Relaxed point defects in HgZnCdMgTe4 (I-4)

Each is one defect in a periodic cell, named by the atoms that it adds and removes. Nearby atoms may have rearranged, and its site needn't be the most stable one. Unless it was free, the lattice is the bulk crystal's, which may come from another functional.

Mg in place of one Te atom (Cd6Hg6Mg7Te23Zn6, charge +1, atomic moments summing to 0.4 μB), relaxed in r2SCAN:
48
Lattice="3.2147 -9.6441 -6.411 3.2147 9.6441 -6.411 9.6441 -3.2147 6.411" pbc="T T T"
Cd 6.332 -3.269 -9.754
Te 8.017 -1.538 -8.091
Te 4.881 -4.87 -7.963
Te 4.897 1.566 -7.999
Zn 6.338 -0.099 -6.557
Zn 6.433 -6.428 -6.472
Hg 9.562 -3.364 -6.4
Hg 3.221 3.198 -6.333
Mg 9.2 0.425 -6.199
Hg 8.56 3.03 -5.127
Te 4.948 -7.925 -4.864
Te 14.339 -4.773 -4.866
Te 11.247 -1.433 -4.922
Te 4.963 4.941 -4.922
Te 7.85 -4.887 -4.815
Te 4.948 -1.505 -4.847
Mg 6.542 -9.598 -3.31
Cd 9.596 -6.354 -3.155
Cd 3.294 -6.31 -3.185
Mg 12.821 -3.167 -3.173
Cd 3.217 0.068 -3.238
Mg 6.459 3.364 -3.2
Mg 6.337 -3.24 -3.133
Cd 9.923 -0.157 -2.784
Te 11.215 -11.128 -1.558
Te 1.7 -1.666 -1.605
Te 4.819 1.768 -1.632
Te 8.151 4.805 -1.563
Te 7.982 -8.085 -1.453
Te 11.154 -4.662 -1.532
Te 8.022 -1.677 -1.526
Te 11.25 1.852 -1.486
Te 4.877 -4.85 -1.409
Zn 3.288 -3.21 -0.159
Zn 9.703 -9.554 -0.099
Hg 12.823 -6.395 0.04
Hg 0.077 0.043 -0.022
Zn 9.547 -3.232 0.053
Hg 6.384 0.079 0.069
Zn 9.596 3.272 0.058
Te 8.019 -4.848 1.441
Te 4.736 -1.694 1.513
Te 11.135 -8.079 1.579
Te 11.098 -1.647 1.553
Te 8.093 1.738 1.612
Mg 9.625 -6.299 3.127
Cd 6.551 -3.181 3.126
Mg 9.64 0.052 3.216

Mg in place of one Te atom (Cd6Hg6Mg7Te23Zn6, charge +3, atomic moments summing to 0.6 μB), relaxed in r2SCAN:
48
Lattice="3.2147 -9.6441 -6.411 3.2147 9.6441 -6.411 9.6441 -3.2147 6.411" pbc="T T T"
Cd 6.389 -3.295 -9.767
Cd 6.368 3.286 -9.591
Te 7.743 -1.254 -8.218
Te 4.885 -4.83 -7.986
Te 4.682 1.714 -7.97
Mg 10.083 -1.017 -6.871
Zn 5.883 -0.183 -6.811
Zn 6.34 -6.4 -6.461
Hg 9.632 -3.666 -6.412
Hg 15.975 -3.242 -6.394
Hg 3.281 -3.111 -6.43
Te 4.711 -7.812 -4.977
Te 5.003 4.884 -4.878
Te 14.296 -4.845 -4.799
Te 4.914 -1.42 -4.806
Te 7.794 -5.012 -4.743
Te 11.5 -1.3 -4.607
Mg 6.247 -9.388 -3.443
Mg 6.424 -3.142 -3.255
Cd 9.661 -6.406 -3.188
Cd 3.114 0.035 -3.174
Mg 12.817 -3.258 -3.12
Mg 6.085 3.487 -2.837
Cd 9.983 -0.198 -2.567
Te 8.276 4.537 -1.69
Te 4.715 -4.615 -1.579
Te 11.101 -11.101 -1.481
Te 8.003 -8.215 -1.467
Te 11.105 -4.693 -1.497
Te 1.631 -1.663 -1.504
Te 7.988 -1.684 -1.466
Te 4.675 1.65 -1.468
Te 11.256 1.877 -1.385
Hg 6.775 -5.948 -0.317
Zn 3.22 -3.11 0.01
Zn 9.622 -3.146 0.046
Zn 9.602 3.217 0.144
Zn 9.853 -9.498 0.169
Hg 6.382 0.037 0.164
Hg 12.732 0.061 0.218
Te 11.227 -7.88 1.615
Te 4.615 -1.594 1.647
Te 8.11 1.672 1.639
Te 8.148 -4.627 1.665
Te 11.059 -1.625 1.652
Mg 9.634 -6.355 3.25
Cd 6.36 -3.092 3.234
Mg 9.587 0.036 3.325

Mg in place of one Te atom (Cd6Hg6Mg7Te23Zn6, charge -1, atomic moments summing to 0.4 μB), loosely relaxed in r2SCAN:
48
Lattice="3.2147 -9.6441 -6.411 3.2147 9.6441 -6.411 9.6441 -3.2147 6.411" pbc="T T T"
Cd 6.5 -3.307 -9.712
Te 4.922 -4.922 -7.994
Te 8.02 -1.54 -8.041
Te 4.878 1.56 -8.049
Zn 6.336 -0.056 -6.56
Zn 6.534 -6.46 -6.512
Hg 9.767 -3.3 -6.456
Zn 12.736 0.009 -6.457
Hg 3.308 3.27 -6.305
Hg 8.833 3.288 -5.895
Mg 8.864 0.622 -5.515
Te 4.977 -7.926 -4.9
Te 7.96 -4.886 -4.889
Te 4.921 -1.511 -4.894
Te 14.36 -4.807 -4.777
Te 11.084 -1.338 -4.831
Te 5.174 4.765 -4.786
Mg 7.047 2.824 -3.561
Cd 3.249 -6.35 -3.264
Mg 6.484 -3.154 -3.257
Mg 6.482 -9.584 -3.221
Mg 12.723 -3.081 -3.232
Mg 12.799 3.228 -3.168
Cd 9.572 -6.456 -3.136
Cd 3.266 0.028 -3.134
Cd 8.773 0.654 -2.697
Te 4.728 -4.566 -1.687
Te 4.947 1.776 -1.691
Te 11.186 -4.705 -1.561
Te 8.168 4.647 -1.636
Te 11.159 -11.097 -1.537
Te 1.643 -1.677 -1.534
Te 7.923 -8.046 -1.426
Te 8.112 -1.808 -1.448
Te 11.216 1.681 -1.449
Hg 12.847 -12.811 0.012
Hg 12.836 -6.459 0.017
Zn 3.213 -3.197 -0.03
Hg 6.384 -0.027 -0.002
Zn 9.684 -3.265 0.12
Zn 9.699 3.258 0.054
Te 11.068 -8.106 1.541
Te 8.126 -4.809 1.541
Te 4.717 -1.679 1.59
Te 11.201 -1.661 1.605
Te 8.115 1.698 1.588
Cd 6.52 -3.223 3.189
Mg 9.638 0.013 3.198

Hg in place of one Te atom (Cd6Hg7Mg6Te23Zn6, charge -2), loosely relaxed in r2SCAN:
48
Lattice="3.2147 -9.6441 -6.411 3.2147 9.6441 -6.411 9.6441 -3.2147 6.411" pbc="T T T"
Cd 6.502 -3.398 -9.754
Te 8.018 -1.643 -8.175
Te 4.843 1.507 -8.2
Te 4.906 -4.969 -8.021
Zn 6.297 -0.182 -6.827
Zn 6.529 -6.467 -6.516
Hg 3.219 -9.585 -6.421
Hg 9.718 -3.145 -6.357
Zn 12.642 0.01 -6.433
Hg 3.437 3.163 -6.344
Hg 8.814 3.403 -5.605
Te 4.862 -1.605 -5.032
Hg 7.639 0.811 -4.973
Te 4.996 -7.943 -4.897
Te 7.971 -4.906 -4.906
Te 14.42 -4.824 -4.78
Te 5.203 4.755 -4.811
Te 11.085 -1.304 -4.738
Mg 12.681 -3.117 -3.365
Cd 3.28 -6.338 -3.269
Mg 6.462 -3.148 -3.326
Mg 7.051 3.02 -3.303
Mg 6.512 -9.592 -3.195
Cd 3.328 -0.011 -3.224
Cd 9.543 -6.532 -3.141
Cd 9.069 0.713 -2.644
Te 4.79 -4.596 -1.702
Te 4.945 1.752 -1.687
Te 11.201 -4.748 -1.639
Te 11.157 -11.066 -1.518
Te 8.168 -1.799 -1.539
Te 1.722 -1.653 -1.533
Te 8.219 4.781 -1.496
Te 7.901 -8.012 -1.415
Te 11.37 1.749 -1.384
Hg 6.456 -0.07 -0.05
Hg 12.753 -6.535 0.005
Zn 9.743 -3.261 0.033
Zn 3.293 -3.216 -0.049
Zn 9.75 3.272 0.072
Te 11.046 -8.15 1.549
Te 8.24 -4.761 1.547
Te 4.769 -1.679 1.584
Te 11.24 -1.666 1.555
Te 8.146 1.686 1.552
Mg 9.68 -6.374 3.233
Cd 6.581 -3.22 3.185
Mg 9.645 -0.023 3.166

Hg in place of one Te atom (Cd6Hg7Mg6Te23Zn6, charge -4), loosely relaxed in r2SCAN:
48
Lattice="3.2147 -9.6441 -6.411 3.2147 9.6441 -6.411 9.6441 -3.2147 6.411" pbc="T T T"
Cd 6.228 -3.334 -9.542
Te 8.024 -1.589 -8.186
Te 4.806 1.576 -8.095
Te 4.701 -4.805 -7.744
Zn 6.866 0.473 -6.855
Zn 12.819 -0.329 -6.533
Zn 6.243 -6.421 -6.37
Hg 9.192 1.566 -6.374
Hg 3.308 9.541 -6.405
Hg 9.494 -3.229 -6.346
Hg 3.26 3.247 -6.332
Hg 2.867 -2.474 -5.05
Te 11.319 -1.695 -4.883
Te 4.888 5.069 -4.855
Te 7.83 -4.923 -4.792
Te 14.339 -4.888 -4.843
Te 5.803 -0.956 -4.801
Te 4.833 -7.989 -4.75
Hg 7.317 1.723 -4.276
Cd 9.824 0.531 -3.681
Mg 6.533 -9.74 -3.382
Cd 3.477 -0.043 -3.411
Cd 9.718 -6.354 -3.188
Cd 3.09 -6.229 -3.245
Mg 12.784 -3.28 -3.177
Mg 6.5 -3.056 -3.129
Mg 6.128 3.527 -2.925
Te 8.26 -8.353 -1.753
Te 11.27 -11.327 -1.677
Te 1.712 -1.674 -1.677
Te 4.813 -4.71 -1.64
Te 8.383 -1.611 -1.635
Te 11.229 -4.75 -1.488
Te 11.284 1.754 -1.526
Te 8.121 4.801 -1.512
Te 4.64 1.735 -1.404
Zn 3.267 -3.205 -0.179
Hg 6.609 -0.01 -0.196
Zn 9.581 -3.282 0.025
Zn 9.657 3.206 -0.029
Te 8.061 -4.99 1.342
Te 10.914 -8.335 1.402
Te 4.841 -1.727 1.395
Te 11.196 -1.696 1.593
Te 8.205 1.664 1.575
Mg 9.668 -6.466 3.047
Cd 6.531 -3.381 3.014
Mg 9.763 0.023 3.292

Hg in place of one Te atom (Cd6Hg7Mg6Te23Zn6, charge -1, atomic moments summing to 0.5 μB), relaxed in r2SCAN:
48
Lattice="3.2147 -9.6441 -6.411 3.2147 9.6441 -6.411 9.6441 -3.2147 6.411" pbc="T T T"
Cd 6.439 -3.249 -9.663
Te 7.992 -1.529 -8.055
Te 4.871 1.54 -8.108
Te 4.904 -4.95 -8.014
Zn 6.229 -0.148 -6.636
Zn 6.513 -6.461 -6.526
Hg 3.25 -9.584 -6.419
Hg 9.61 -3.216 -6.38
Hg 3.316 3.242 -6.408
Hg 8.721 3.586 -5.22
Te 5.021 -7.96 -4.894
Te 7.938 -4.93 -4.873
Te 14.4 -4.867 -4.881
Te 4.849 -1.645 -4.946
Te 11.345 -1.538 -4.878
Te 5 4.943 -4.897
Hg 7.775 0.835 -4.837
Mg 6.677 3.315 -3.357
Mg 12.832 -3.234 -3.268
Cd 3.283 0.024 -3.269
Mg 6.543 -9.59 -3.17
Cd 3.329 -6.36 -3.236
Mg 6.424 -3.222 -3.247
Cd 9.524 -6.542 -3.105
Cd 9.749 -0.004 -3.085
Te 4.937 1.752 -1.726
Te 11.19 -4.756 -1.617
Te 4.842 -4.715 -1.554
Te 8.136 -1.764 -1.561
Te 1.715 -1.632 -1.587
Te 11.214 -11.075 -1.549
Te 11.256 1.759 -1.522
Te 8.158 4.803 -1.536
Te 7.906 -8.019 -1.363
Zn 9.547 -9.587 -0.092
Zn 3.286 -3.17 -0.113
Hg 12.746 -6.543 -0.006
Zn 9.705 -3.245 -0.004
Hg 6.48 -0.005 -0.025
Zn 9.653 3.233 -0.002
Te 8.219 -4.747 1.533
Te 4.766 -1.653 1.545
Te 11.21 -1.644 1.504
Te 11.091 -8.165 1.581
Te 8.128 1.707 1.567
Mg 9.667 -0.002 3.143
Mg 9.68 -6.369 3.198
Cd 6.561 -3.183 3.178

Hg in place of one Te atom (Cd6Hg7Mg6Te23Zn6, charge -3, atomic moments summing to 0.5 μB), relaxed in r2SCAN:
48
Lattice="3.2147 -9.6441 -6.411 3.2147 9.6441 -6.411 9.6441 -3.2147 6.411" pbc="T T T"
Cd 6.425 -3.223 -9.623
Te 8.01 -1.493 -8.067
Te 4.833 1.554 -8.081
Te 4.885 -4.904 -7.949
Zn 6.741 0.412 -6.627
Hg 9.664 -3.176 -6.407
Hg 3.282 3.228 -6.366
Zn 6.327 -6.382 -6.276
Hg 3.259 -3.138 -6.133
Hg 9.024 1.879 -6.128
Te 5.145 -1.356 -4.957
Te 14.386 -4.848 -4.863
Te 11.4 -1.521 -4.895
Te 4.997 4.978 -4.863
Te 4.856 -7.967 -4.757
Te 7.904 -4.825 -4.816
Hg 7.076 1.153 -4.089
Cd 9.721 0.459 -3.525
Mg 6.538 -9.66 -3.262
Cd 3.342 0.038 -3.263
Cd 9.673 -6.383 -3.216
Cd 3.187 -6.258 -3.156
Mg 12.804 -3.213 -3.237
Mg 6.4 -3.108 -3.144
Mg 6.247 3.375 -2.976
Te 8.298 -1.648 -1.666
Te 11.257 -11.205 -1.648
Te 8.186 -8.164 -1.639
Te 1.746 -1.708 -1.641
Te 8.153 4.764 -1.558
Te 4.89 -4.778 -1.514
Te 11.203 -4.702 -1.546
Te 11.283 1.757 -1.508
Te 4.641 1.757 -1.375
Hg 6.571 -0.03 -0.161
Zn 9.67 -9.713 -0.126
Zn 3.345 -3.226 -0.116
Hg 0.089 -0.015 -0.051
Zn 9.554 -3.277 0.023
Zn 9.693 3.228 -0.011
Te 8.024 -4.934 1.366
Te 4.809 -1.658 1.475
Te 11.166 -1.699 1.538
Te 8.185 1.698 1.543
Te 11.032 -8.145 1.553
Mg 9.59 -6.347 3.131
Cd 6.535 -3.301 3.052
Mg 9.719 0.019 3.177

Cd in place of one Te atom (Cd7Hg6Mg6Te23Zn6, charge +4), relaxed in r2SCAN:
48
Lattice="3.2147 -9.6441 -6.411 3.2147 9.6441 -6.411 9.6441 -3.2147 6.411" pbc="T T T"
Mg 9.62 -0.031 -9.605
Cd 6.165 -3.066 -9.431
Te 4.803 1.412 -8.059
Te 8.071 -1.629 -7.951
Te 4.926 -5.036 -7.94
Zn 6.073 -0.502 -6.835
Cd 5.964 3.48 -6.742
Hg 3.243 -3.33 -6.453
Zn 6.501 -6.512 -6.416
Hg 9.661 -3.372 -6.267
Te 5.011 -8.069 -4.914
Te 14.385 -4.861 -4.902
Te 4.899 -1.607 -4.851
Te 11.284 -1.49 -4.907
Te 7.97 -5.023 -4.802
Te 4.927 5.061 -4.754
Cd 3.248 -6.58 -3.462
Mg 12.674 -3.322 -3.406
Mg 6.595 -3.158 -3.359
Cd 9.745 -6.491 -3.167
Cd 3.274 -0.033 -3.183
Cd 10.009 -0.356 -2.76
Mg 6.077 3.644 -2.682
Te 8.155 -8.227 -1.588
Te 4.817 -4.753 -1.588
Te 1.72 -1.722 -1.565
Te 11.216 1.817 -1.571
Te 11.197 -11.175 -1.505
Te 11.245 -4.76 -1.537
Te 8.059 -1.771 -1.465
Te 4.813 1.594 -1.512
Te 8.207 4.763 -1.505
Hg 7.002 -6.1 -0.336
Zn 9.7 -9.655 0.017
Zn 9.711 -3.263 -0.019
Zn 3.369 -3.004 -0.022
Hg 0.044 -0.01 -0.04
Hg 6.526 0.043 0.146
Zn 9.638 3.2 0.053
Hg 12.439 0.219 0.329
Te 11.174 -8.132 1.55
Te 11.139 -1.763 1.647
Te 4.796 -1.629 1.619
Te 8.242 1.656 1.61
Te 8.243 -4.699 1.654
Mg 9.766 -6.444 3.18
Cd 6.465 -3.172 3.226
Mg 9.634 -0.062 3.266

Cd in place of one Te atom (Cd7Hg6Mg6Te23Zn6, charge -2), relaxed in r2SCAN:
48
Lattice="3.2147 -9.6441 -6.411 3.2147 9.6441 -6.411 9.6441 -3.2147 6.411" pbc="T T T"
Cd 6.531 -3.377 -9.736
Te 4.744 1.504 -8.226
Te 7.926 -1.558 -8.129
Te 4.864 -4.921 -8.024
Zn 6.22 -0.068 -6.685
Zn 6.4 -6.412 -6.441
Hg 9.672 -3.063 -6.388
Zn 12.695 -0.036 -6.449
Hg 3.355 3.205 -6.421
Hg 9.589 3.119 -5.862
Cd 7.689 1.342 -5.262
Te 4.838 -1.579 -4.985
Te 4.917 -7.939 -4.855
Te 7.931 -4.858 -4.921
Te 14.397 -4.848 -4.793
Te 11.048 -1.242 -4.777
Te 5.18 4.693 -4.823
Mg 12.632 -3.091 -3.442
Cd 9.624 -6.469 -3.284
Mg 6.395 -3.174 -3.285
Mg 6.453 -9.609 -3.21
Cd 3.22 -6.329 -3.21
Cd 3.229 -0.032 -3.235
Mg 6.71 2.992 -3.035
Cd 8.801 0.948 -2.738
Te 11.184 -4.702 -1.675
Te 8.101 -8.093 -1.612
Te 4.83 -4.693 -1.613
Te 8.14 -1.687 -1.65
Te 11.182 -11.122 -1.524
Te 1.71 -1.728 -1.52
Te 4.739 1.688 -1.54
Te 11.275 1.737 -1.516
Te 8.155 4.801 -1.486
Zn 9.732 -3.132 -0.088
Hg 12.732 -6.478 0.008
Zn 3.306 -3.282 -0.039
Hg 6.443 -0.095 -0.019
Hg 0.016 0.003 -0.009
Zn 9.766 3.275 0.007
Te 11.038 -8.138 1.533
Te 11.216 -1.622 1.533
Te 8.187 1.674 1.489
Te 8.33 -4.588 1.574
Te 4.721 -1.695 1.578
Mg 9.656 -6.376 3.198
Cd 6.502 -3.211 3.195
Mg 9.628 -0.013 3.177

Cd in place of one Te atom (Cd7Hg6Mg6Te23Zn6, charge -4), loosely relaxed in r2SCAN:
48
Lattice="3.2147 -9.6441 -6.411 3.2147 9.6441 -6.411 9.6441 -3.2147 6.411" pbc="T T T"
Cd 6.555 -3.235 -9.659
Te 4.785 -4.83 -8.099
Te 4.753 1.553 -8.101
Te 7.915 -1.418 -8.004
Zn 6.233 -6.207 -6.401
Zn 6.3 0.132 -6.445
Hg 9.648 -3.01 -6.285
Zn 6.56 6.318 -6.344
Hg 9.816 2.606 -5.585
Te 7.841 -4.754 -4.864
Te 4.893 -1.606 -4.944
Te 11.333 -1.264 -4.924
Te 4.88 -7.864 -4.798
Te 14.458 -4.79 -4.834
Te 5.056 4.739 -4.791
Cd 7.673 1.225 -4.633
Cd 9.671 -6.502 -3.527
Mg 12.721 -3.093 -3.386
Mg 6.459 -9.593 -3.187
Cd 3.368 0.047 -3.173
Cd 3.186 -6.268 -3.131
Mg 6.431 -3.07 -2.977
Mg 6.46 3.173 -2.832
Te 8.841 -1.885 -2.134
Cd 8.094 0.848 -1.871
Te 11.232 -4.813 -1.762
Te 11.368 -11.135 -1.677
Te 8.218 -8.079 -1.703
Te 11.135 1.795 -1.706
Te 1.774 -1.754 -1.539
Te 8.17 4.898 -1.479
Te 4.895 -4.857 -1.412
Te 4.542 1.922 -1.381
Hg 5.562 -1.087 -1.257
Zn 9.673 -9.721 -0.23
Zn 9.836 -3.168 -0.137
Hg 12.824 0.19 -0.137
Hg 12.77 -6.407 -0.009
Hg 0.139 0.017 -0.029
Zn 9.786 3.33 -0.016
Te 8.192 1.602 1.217
Te 11.071 -8.104 1.505
Te 8.325 -4.584 1.479
Te 11.304 -1.655 1.481
Te 4.687 -1.669 1.662
Mg 9.686 0.043 2.972
Cd 6.516 -3.187 3.132
Mg 9.663 -6.318 3.153

Cd in place of one Te atom (Cd7Hg6Mg6Te23Zn6, charge +3, atomic moments summing to 0.5 μB), relaxed in r2SCAN:
48
Lattice="3.2147 -9.6441 -6.411 3.2147 9.6441 -6.411 9.6441 -3.2147 6.411" pbc="T T T"
Mg 9.594 0.014 -9.648
Cd 6.368 -3.184 -9.542
Te 4.904 -4.953 -7.964
Te 8.042 -1.553 -7.952
Te 4.844 1.562 -7.985
Zn 6.081 -0.404 -6.756
Zn 6.439 -6.451 -6.432
Hg 9.608 -3.324 -6.294
Cd 6.792 2.781 -6.027
Te 4.933 -7.998 -4.907
Te 14.424 -4.91 -4.886
Te 11.365 -1.564 -4.895
Te 4.942 4.913 -4.901
Te 7.923 -4.974 -4.812
Te 4.89 -1.581 -4.817
Cd 3.235 -6.456 -3.361
Mg 12.834 -3.309 -3.293
Mg 6.483 -3.228 -3.25
Cd 9.7 -6.445 -3.177
Cd 3.211 0.019 -3.205
Mg 6.253 3.463 -2.926
Cd 10.008 -0.361 -2.828
Te 11.186 -11.139 -1.554
Te 8.122 -8.206 -1.584
Te 1.673 -1.687 -1.586
Te 11.187 1.788 -1.57
Te 4.72 -4.755 -1.548
Te 11.202 -4.708 -1.541
Te 8.032 -1.73 -1.502
Te 4.771 1.666 -1.546
Te 8.158 4.765 -1.516
Hg 6.909 -6.121 -0.29
Zn 9.696 -9.65 0.01
Hg 12.854 -6.475 -0.04
Zn 9.656 -3.208 -0.006
Zn 3.236 -3.081 -0.026
Zn 9.626 3.21 0.044
Hg 6.448 0.055 0.102
Hg 12.666 0.051 0.091
Te 11.148 -8.093 1.539
Te 11.125 -1.69 1.588
Te 4.715 -1.635 1.568
Te 8.171 1.679 1.586
Te 8.184 -4.673 1.65
Mg 9.699 -6.433 3.186
Cd 6.392 -3.138 3.223
Mg 9.639 -0.001 3.228
Hg 9.638 -3.2 6.373

Cd in place of one Te atom (Cd7Hg6Mg6Te23Zn6, charge -1, atomic moments summing to 0.5 μB), relaxed in r2SCAN:
48
Lattice="3.2147 -9.6441 -6.411 3.2147 9.6441 -6.411 9.6441 -3.2147 6.411" pbc="T T T"
Cd 6.531 -3.355 -9.718
Te 4.771 1.556 -8.163
Te 7.986 -1.569 -8.097
Te 4.885 -4.917 -8.013
Zn 6.293 -0.054 -6.758
Hg 9.514 3.119 -6.467
Zn 6.417 -6.406 -6.431
Zn 12.756 -0.049 -6.403
Zn 6.461 6.367 -6.423
Hg 9.725 -3.066 -6.303
Hg 3.27 3.18 -6.345
Cd 7.825 1.394 -5.253
Te 4.921 -1.477 -4.97
Te 4.913 -7.936 -4.867
Te 7.941 -4.85 -4.902
Te 14.4 -4.836 -4.762
Te 5.157 4.671 -4.804
Te 11.082 -1.208 -4.722
Mg 12.665 -3.075 -3.377
Cd 9.671 -6.419 -3.283
Cd 3.196 -6.339 -3.264
Mg 6.45 -3.118 -3.301
Mg 6.434 -9.614 -3.243
Cd 3.222 -0.031 -3.205
Mg 6.697 3.004 -2.986
Cd 8.833 0.872 -2.716
Te 8.174 -8.155 -1.672
Te 4.76 -4.604 -1.703
Te 11.182 -4.675 -1.627
Te 8.13 -1.693 -1.584
Te 11.166 -11.154 -1.532
Te 1.674 -1.743 -1.541
Te 4.742 1.68 -1.522
Te 11.264 1.734 -1.476
Te 8.148 4.797 -1.451
Hg 12.825 -6.41 -0.026
Zn 9.648 -3.216 -0.01
Hg 6.421 -0.086 0.026
Hg 0.008 -0.008 -0.009
Zn 9.76 3.284 0.043
Te 11.09 -8.074 1.489
Te 8.131 -4.766 1.502
Te 8.184 1.673 1.507
Te 4.697 -1.715 1.578
Te 11.147 -1.685 1.58
Mg 9.616 -6.407 3.181
Cd 6.471 -3.243 3.193
Mg 9.611 -0.008 3.207

Zn in place of one Te atom (Cd6Hg6Mg6Te23Zn7, charge +2), loosely relaxed in r2SCAN:
48
Lattice="3.2147 -9.6441 -6.411 3.2147 9.6441 -6.411 9.6441 -3.2147 6.411" pbc="T T T"
Cd 6.416 -3.253 -9.69
Te 4.89 -4.929 -8.008
Te 7.997 -1.568 -8.02
Te 4.84 1.522 -8.024
Zn 6.016 -0.435 -6.83
Zn 6.394 -6.456 -6.461
Hg 9.591 -3.273 -6.348
Hg 3.222 3.135 -6.306
Te 4.91 -7.981 -4.894
Te 7.9 -4.95 -4.87
Te 14.346 -4.883 -4.862
Te 11.302 -1.524 -4.911
Te 4.968 4.875 -4.917
Te 4.871 -1.59 -4.845
Zn 9.073 2.398 -4.11
Cd 3.236 -6.451 -3.261
Mg 12.802 -3.213 -3.257
Mg 6.39 -9.622 -3.246
Cd 9.629 -6.439 -3.205
Mg 6.436 -3.25 -3.244
Cd 3.17 0.004 -3.239
Cd 9.802 -0.106 -3.05
Mg 6.2 3.444 -2.961
Te 8.08 -8.171 -1.558
Te 4.747 -4.744 -1.559
Te 11.179 -4.729 -1.582
Te 1.685 -1.7 -1.561
Te 8.049 -1.687 -1.586
Te 4.736 1.645 -1.56
Te 8.15 4.725 -1.56
Te 11.182 -11.144 -1.544
Te 11.247 1.738 -1.517
Hg 6.653 -6.229 -0.171
Zn 9.672 -3.179 -0.086
Zn 9.664 -9.64 -0.004
Hg 12.819 -6.493 -0.048
Zn 3.247 -3.169 -0.032
Zn 9.641 3.187 0.027
Hg 12.842 6.408 -0.002
Hg 6.442 0.012 0.072
Te 11.139 -8.116 1.561
Te 8.203 -4.682 1.6
Te 4.707 -1.658 1.559
Te 11.101 -1.676 1.559
Te 8.134 1.678 1.572
Mg 9.7 -6.421 3.208
Cd 6.423 -3.151 3.199
Mg 9.615 0.004 3.217

Zn in place of one Te atom (Cd6Hg6Mg6Te23Zn7, charge -2), relaxed in r2SCAN:
48
Lattice="3.2147 -9.6441 -6.411 3.2147 9.6441 -6.411 9.6441 -3.2147 6.411" pbc="T T T"
Cd 6.58 -3.379 -9.704
Te 4.832 1.489 -8.157
Te 7.971 -1.555 -8.088
Te 4.908 -4.938 -8.005
Zn 6.37 -0.009 -6.557
Hg 3.236 -9.634 -6.393
Zn 6.463 -6.438 -6.446
Hg 9.695 -3.093 -6.369
Zn 12.705 -0.003 -6.405
Hg 3.375 3.194 -6.411
Hg 9.326 3.105 -5.896
Zn 7.757 1.27 -5.177
Te 4.884 -1.564 -4.96
Te 4.959 -7.946 -4.851
Te 7.966 -4.879 -4.894
Te 14.423 -4.865 -4.767
Te 5.214 4.678 -4.805
Te 11.077 -1.266 -4.733
Mg 12.694 -3.097 -3.361
Mg 6.438 -3.165 -3.278
Mg 6.489 -9.611 -3.184
Cd 9.641 -6.485 -3.223
Cd 3.25 -6.348 -3.204
Cd 3.276 -0.028 -3.203
Mg 6.88 2.938 -3.114
Cd 8.95 0.755 -2.888
Te 4.826 -4.654 -1.633
Te 11.21 -4.712 -1.625
Te 8.157 -1.719 -1.591
Te 4.837 1.707 -1.574
Te 11.18 -11.11 -1.494
Te 8.067 -8.064 -1.537
Te 1.714 -1.714 -1.508
Te 11.287 1.719 -1.496
Te 8.192 4.778 -1.483
Hg 12.796 -6.478 0.028
Zn 3.304 -3.275 -0.021
Zn 9.728 -3.181 -0.013
Hg 6.456 -0.086 -0.006
Zn 9.775 3.255 0.03
Te 8.254 -4.689 1.541
Te 8.193 1.667 1.528
Te 11.079 -8.129 1.556
Te 4.747 -1.696 1.596
Te 11.232 -1.645 1.564
Mg 9.659 -6.376 3.212
Cd 6.543 -3.219 3.203
Mg 9.65 -0.022 3.202

Zn in place of one Te atom (Cd6Hg6Mg6Te23Zn7, charge -4), relaxed in r2SCAN:
48
Lattice="3.2147 -9.6441 -6.411 3.2147 9.6441 -6.411 9.6441 -3.2147 6.411" pbc="T T T"
Cd 6.525 -3.056 -9.514
Mg 9.657 0.028 -9.539
Te 4.82 1.629 -8.088
Te 4.95 -4.896 -7.962
Te 7.803 -1.181 -7.866
Hg 9.755 -3.114 -6.792
Hg 16.051 -3.185 -6.387
Hg 3.252 3.345 -6.398
Zn 6.462 -6.403 -6.335
Hg 3.276 -3.182 -6.259
Zn 6.332 0.615 -6.233
Hg 9.025 2.641 -5.894
Te 14.345 -4.932 -4.901
Te 7.98 -4.819 -4.872
Te 11.512 -1.599 -4.925
Te 5.004 -1.449 -4.882
Te 4.907 -7.945 -4.822
Te 4.95 5.031 -4.824
Zn 7.712 1.013 -4.361
Mg 6.348 2.996 -3.532
Cd 9.736 0.024 -3.388
Cd 9.632 -6.418 -3.207
Cd 3.262 -6.274 -3.183
Mg 12.884 -3.235 -3.243
Mg 6.48 -3.15 -3.197
Cd 3.309 -0.009 -3.156
Te 8.05 4.495 -1.819
Te 11.216 -11.168 -1.655
Te 8.137 -8.102 -1.561
Te 11.243 -4.718 -1.555
Te 4.827 -4.634 -1.558
Te 11.214 1.728 -1.588
Te 8.255 -1.776 -1.508
Te 1.676 -1.682 -1.55
Te 4.775 1.745 -1.491
Zn 9.66 -9.653 -0.092
Zn 9.631 3.217 -0.131
Zn 3.29 -3.176 -0.04
Hg 6.546 -0.053 -0.047
Zn 9.674 -3.284 0.11
Te 11.115 -8.103 1.54
Te 8.142 -4.868 1.476
Te 11.241 -1.677 1.585
Te 4.737 -1.632 1.59
Te 8.213 1.706 1.56
Cd 6.472 -3.346 3.117
Mg 9.638 -6.386 3.188
Mg 9.737 0.018 3.189
